Relaxed surfaces of PdSnTe (Pbca)

Miller indices refer to the conventional cell with roughly a = 6.6 Å, b = 6.7 Å, c = 13.1 Å. A slab's termination, or an adsorbate's site, needn't be the most stable one. Unless it was free, the lattice is the bulk crystal's, which may come from another functional.

A (001) slab (8 Pd, 8 Sn and 8 Te atoms), relaxed in r2SCAN:
24
Lattice="6.615 0 0 0 6.661 0 0 0 25.4475" pbc="T T F"
Te 0.855 0.302 7.221
Te 2.452 3.632 7.221
Pd 3.269 1.222 7.956
Pd 0.038 4.552 7.956
Sn 5.697 2.146 8.534
Sn 4.225 5.476 8.534
Sn 2.322 1.169 10.393
Sn 0.985 4.5 10.393
Pd 6.596 2.159 11.111
Pd 3.327 5.49 11.111
Te 4.135 3.001 11.757
Te 5.787 6.332 11.757
Te 0.828 3.001 13.691
Te 2.48 6.332 13.691
Pd 3.288 2.159 14.337
Pd 0.019 5.49 14.337
Sn 5.63 1.169 15.055
Sn 4.293 4.5 15.055
Sn 2.39 2.146 16.914
Sn 0.918 5.476 16.914
Pd 6.577 1.222 17.492
Pd 3.346 4.552 17.492
Te 4.163 0.302 18.227
Te 5.76 3.632 18.227
